Relaxed surfaces of Tl2Si2O5 (R32)

Miller indices refer to the conventional cell with roughly a = 4.9 Å, c = 20.6 Å. A slab's termination, or an adsorbate's site, needn't be the most stable one. Unless it was free, the lattice is the bulk crystal's, which may come from another functional.

A (0001) slab (10 O, 4 Si and 4 Tl atoms), relaxed in r2SCAN with the first 4 atoms held:
18
Lattice="4.9492 0 0 -2.4746 4.2861 0 0 0 26.948" pbc="T T F"
O 0 2.857 11.952
Tl 0 0 12.297
Tl 0 2.857 14.651
O 0 0 14.996
Tl 0 0 7.196
O 2.475 1.429 7.551
Si 2.475 1.429 9.133
O 0.971 1.684 9.75
O -1.502 2.603 9.75
O 0.53 4.285 9.75
Si 0 2.857 10.36
Si 0 0 16.588
O 3.448 0.255 17.198
O 0.971 1.173 17.198
O 3.005 2.858 17.198
Si 2.475 1.429 17.815
O 2.475 1.429 19.397
Tl 0 2.857 19.751
